Relaxed structures: P42/nmc HfO2(100) on R3m InSe(0001)

4 cells of HfO2(100) on 5 of InSe(0001), with [010] along [10-10]; the film is strained by −2.3% and −2.4% in the plane and +2.0% along its normal. The learned potential PET-MAD placed the film on the substrate, for up to three pairs of terminations. DFT then relaxed up to 6 Å on each side of the interface, with the rest of the substrate held and the rest of the film rigid, and the same atoms of each slab alone.

The interface (44 Hf, 30 In, 88 O and 30 Se atoms), relaxed in r2SCAN+rVV10:
192
Lattice="0 6.9663 0 -10.055 -3.4832 0 0 0 57.6" pbc="T T F"
Se -10.05 -3.477 7.155
Se -8.039 0.006 7.155
Se -4.017 0.006 7.155
Se -6.028 3.489 7.155
Se -2.006 3.489 7.155
In -10.05 -1.155 8.428
In -6.028 -1.155 8.428
In -8.039 2.328 8.428
In -4.017 2.328 8.428
In -2.006 5.812 8.428
In -6.033 -1.161 11.223
In -8.044 2.322 11.223
In -4.022 2.322 11.223
In 0 2.322 11.223
In -2.011 5.805 11.223
Se -8.044 0 12.494
Se -4.022 0 12.494
Se 0 0 12.494
Se -6.033 3.483 12.494
Se -2.011 3.483 12.494
Se -6.033 -1.161 15.598
Se -8.044 2.322 15.598
Se -4.022 2.322 15.598
Se 0 2.322 15.598
Se -2.011 5.805 15.598
In -8.044 -2.322 16.868
In -6.033 1.161 16.868
In -2.011 1.161 16.868
In -4.022 4.644 16.868
In 0 4.644 16.868
In -8.044 -2.322 19.656
In -6.033 1.161 19.656
In -2.011 1.161 19.656
In -4.022 4.644 19.656
In 0 4.644 19.656
Se -6.033 -1.161 20.926
Se -8.044 2.322 20.926
Se -4.022 2.322 20.926
Se 0 2.322 20.926
Se -2.011 5.805 20.926
Se -8.044 -2.322 24.03
Se -6.033 1.161 24.03
Se -2.011 1.161 24.03
Se -4.022 4.644 24.03
Se 0 4.644 24.03
In -8.043 0 25.288
In -4.028 0.001 25.287
In -0.006 0.002 25.314
In -6.029 3.483 25.315
In -2.005 3.482 25.285
In -8.039 0.024 28.066
In -4.065 -0.019 28.063
In -6.007 3.39 28.12
In -1.966 3.445 28.06
In -0.032 6.883 28.117
Se -8.045 -2.335 29.265
Se -2.059 1.138 29.319
Se -3.972 4.623 29.291
Se -10.05 1.117 29.387
Se -6.04 1.116 29.406
O -9.289 -0.592 31.963
O -6.853 -0.589 32.021
O -4.263 -0.565 31.955
O -1.823 -0.622 32.016
O -9.289 2.888 31.96
O -6.853 2.884 32.02
O -4.264 2.862 31.955
O -1.823 2.919 32.014
Hf -8.132 -2.335 32.264
Hf -8.136 1.149 32.286
Hf -3.104 1.149 32.266
Hf -3.109 4.632 32.262
Hf -5.576 -0.59 33.631
Hf -5.576 2.886 33.631
Hf -0.553 2.891 33.63
Hf -0.553 6.371 33.63
O -9.435 -2.336 33.85
O -4.409 4.631 33.832
O -6.912 -2.336 33.876
O -9.432 1.149 33.858
O -6.914 1.148 33.882
O -4.401 1.148 33.865
O -1.885 1.148 33.867
O -1.891 4.631 33.883
O -6.223 -0.593 35.677
O -6.223 2.888 35.677
O -1.196 2.885 35.677
O -1.196 6.377 35.676
Hf -7.748 -2.336 35.81
O -8.758 -0.594 35.792
O -3.731 -0.597 35.79
Hf -7.749 1.148 35.818
Hf -2.723 1.148 35.81
O -8.758 2.889 35.793
O -3.731 2.892 35.789
Hf -2.718 4.631 35.815
O -9.168 -2.335 37.542
Hf -5.209 -0.594 37.539
O -9.168 1.148 37.542
O -6.681 1.148 37.539
O -4.14 1.148 37.542
O -1.654 1.148 37.539
Hf -5.209 2.889 37.539
Hf -0.181 2.889 37.539
O -6.681 4.631 37.539
O -4.14 4.631 37.542
O -1.654 4.631 37.539
Hf -0.181 6.372 37.539
Hf -7.698 -2.34 39.358
O -8.767 -0.599 39.359
O -6.227 -0.602 39.358
O -3.74 -0.599 39.359
Hf -7.698 1.143 39.358
Hf -2.671 1.143 39.358
O -8.767 2.884 39.359
O -6.227 2.881 39.358
O -3.74 2.884 39.359
O -1.199 2.881 39.358
Hf -2.671 4.626 39.358
O -1.199 6.364 39.358
O -9.168 -2.335 41.178
Hf -5.209 -0.594 41.176
O -9.168 1.148 41.178
O -6.681 1.148 41.176
O -4.14 1.148 41.178
O -1.654 1.148 41.176
Hf -5.209 2.889 41.176
Hf -0.181 2.889 41.176
O -6.681 4.631 41.176
O -4.14 4.631 41.178
O -1.654 4.631 41.176
Hf -0.181 6.372 41.176
Hf -7.698 -2.34 42.995
O -8.767 -0.599 42.996
O -6.227 -0.602 42.995
O -3.74 -0.599 42.996
Hf -7.698 1.143 42.995
Hf -2.671 1.143 42.995
O -8.767 2.884 42.996
O -6.227 2.881 42.995
O -3.74 2.884 42.996
O -1.199 2.881 42.995
Hf -2.671 4.626 42.995
O -1.199 6.364 42.995
O -9.168 -2.335 44.815
Hf -5.209 -0.594 44.813
O -9.168 1.148 44.815
O -6.681 1.148 44.813
O -4.14 1.148 44.815
O -1.654 1.148 44.813
Hf -5.209 2.889 44.813
Hf -0.181 2.889 44.813
O -6.681 4.631 44.813
O -4.14 4.631 44.815
O -1.654 4.631 44.813
Hf -0.181 6.372 44.813
Hf -7.751 -2.335 46.525
Hf -7.751 1.148 46.525
Hf -2.724 1.148 46.525
Hf -2.724 4.631 46.525
O -8.756 -0.594 46.55
O -3.729 -0.594 46.55
O -8.756 2.89 46.55
O -3.729 2.89 46.55
O -6.223 -0.594 46.685
O -6.223 2.889 46.685
O -1.195 2.889 46.685
O -1.195 6.372 46.685
O -9.493 -2.336 48.526
O -6.97 -2.336 48.481
O -9.493 1.147 48.526
O -6.97 1.147 48.481
O -4.466 1.147 48.526
O -1.943 1.147 48.481
O -4.466 4.631 48.526
O -1.943 4.631 48.481
Hf -5.636 -0.595 48.758
Hf -5.636 2.888 48.758
Hf -0.608 2.888 48.758
Hf -0.608 6.372 48.758
Hf -8.193 -2.335 50.086
Hf -8.193 1.148 50.086
Hf -3.166 1.148 50.086
Hf -3.166 4.631 50.086
O -9.341 -0.594 50.433
O -6.916 -0.594 50.351
O -4.314 -0.594 50.433
O -1.889 -0.594 50.351
O -9.341 2.889 50.433
O -6.916 2.889 50.351
O -4.314 2.889 50.433
O -1.889 2.889 50.351

The strained slab of P42/nmc HfO2(100) alone (44 Hf and 88 O atoms), relaxed in r2SCAN+rVV10:
132
Lattice="0 6.9663 0 -10.055 -3.4832 0 0 0 32" pbc="T T F"
O -9.37 -0.604 6.761
O -6.942 -0.604 6.829
O -4.343 -0.604 6.761
O -1.914 -0.604 6.829
O -9.37 2.879 6.761
O -6.942 2.879 6.829
O -4.343 2.879 6.761
O -1.915 2.879 6.829
Hf -8.218 -2.345 7.096
Hf -8.218 1.138 7.096
Hf -3.191 1.138 7.096
Hf -3.191 4.621 7.096
Hf -5.658 -0.604 8.424
Hf -5.658 2.879 8.424
Hf -0.63 2.879 8.424
Hf -0.63 6.362 8.424
O -9.512 -2.345 8.661
O -6.991 -2.345 8.693
O -9.512 1.138 8.661
O -6.991 1.138 8.693
O -4.484 1.138 8.661
O -1.963 1.138 8.693
O -4.484 4.621 8.661
O -1.963 4.621 8.693
O -6.257 -0.604 10.494
O -6.257 2.879 10.494
O -1.229 2.879 10.494
O -1.229 6.362 10.494
Hf -7.782 -2.345 10.644
O -8.79 -0.604 10.623
O -3.763 -0.604 10.623
Hf -7.782 1.138 10.644
Hf -2.754 1.138 10.644
O -8.79 2.879 10.623
O -3.763 2.88 10.623
Hf -2.754 4.621 10.644
O -9.197 -2.345 12.365
Hf -5.238 -0.604 12.362
O -9.197 1.138 12.365
O -6.711 1.138 12.362
O -4.17 1.138 12.365
O -1.683 1.138 12.362
Hf -5.238 2.879 12.362
Hf -0.211 2.879 12.362
O -6.711 4.621 12.362
O -4.17 4.622 12.365
O -1.683 4.621 12.362
Hf -0.211 6.362 12.362
Hf -7.728 -2.35 14.181
O -8.797 -0.609 14.182
O -6.256 -0.612 14.181
O -3.769 -0.609 14.182
Hf -7.728 1.134 14.181
Hf -2.7 1.134 14.181
O -8.797 2.874 14.182
O -6.256 2.871 14.181
O -3.769 2.874 14.182
O -1.229 2.871 14.181
Hf -2.7 4.617 14.181
O -1.229 6.354 14.181
O -9.197 -2.345 16.002
Hf -5.238 -0.604 15.999
O -9.197 1.138 16.002
O -6.711 1.138 15.999
O -4.17 1.138 16.002
O -1.683 1.138 15.999
Hf -5.238 2.879 15.999
Hf -0.211 2.879 15.999
O -6.711 4.621 15.999
O -4.17 4.622 16.002
O -1.683 4.621 15.999
Hf -0.211 6.362 15.999
Hf -7.728 -2.35 17.818
O -8.797 -0.609 17.819
O -6.256 -0.612 17.818
O -3.769 -0.609 17.819
Hf -7.728 1.134 17.818
Hf -2.7 1.134 17.818
O -8.797 2.874 17.819
O -6.256 2.871 17.818
O -3.769 2.874 17.819
O -1.229 2.871 17.818
Hf -2.7 4.617 17.818
O -1.229 6.354 17.818
O -9.197 -2.345 19.639
Hf -5.238 -0.604 19.636
O -9.197 1.138 19.639
O -6.711 1.138 19.636
O -4.17 1.138 19.639
O -1.683 1.138 19.636
Hf -5.238 2.879 19.636
Hf -0.211 2.879 19.636
O -6.711 4.621 19.636
O -4.17 4.622 19.639
O -1.683 4.621 19.636
Hf -0.211 6.362 19.636
Hf -7.781 -2.345 21.348
Hf -7.781 1.139 21.348
Hf -2.753 1.139 21.348
Hf -2.753 4.622 21.348
O -8.786 -0.603 21.373
O -3.758 -0.603 21.373
O -8.786 2.88 21.373
O -3.758 2.88 21.373
O -6.252 -0.603 21.508
O -6.252 2.88 21.508
O -1.225 2.88 21.508
O -1.225 6.363 21.508
O -9.523 -2.345 23.349
O -7 -2.345 23.304
O -9.523 1.138 23.349
O -7 1.138 23.304
O -4.495 1.138 23.349
O -1.972 1.138 23.304
O -4.495 4.621 23.349
O -1.972 4.621 23.304
Hf -5.666 -0.604 23.581
Hf -5.666 2.879 23.581
Hf -0.638 2.879 23.581
Hf -0.638 6.362 23.581
Hf -8.223 -2.345 24.909
Hf -8.223 1.139 24.909
Hf -3.195 1.139 24.909
Hf -3.195 4.622 24.909
O -6.946 -0.604 25.174
O -1.918 -0.604 25.174
O -6.946 2.88 25.174
O -1.918 2.88 25.174
O -9.371 -0.604 25.256
O -4.343 -0.604 25.256
O -9.371 2.88 25.256
O -4.343 2.88 25.256
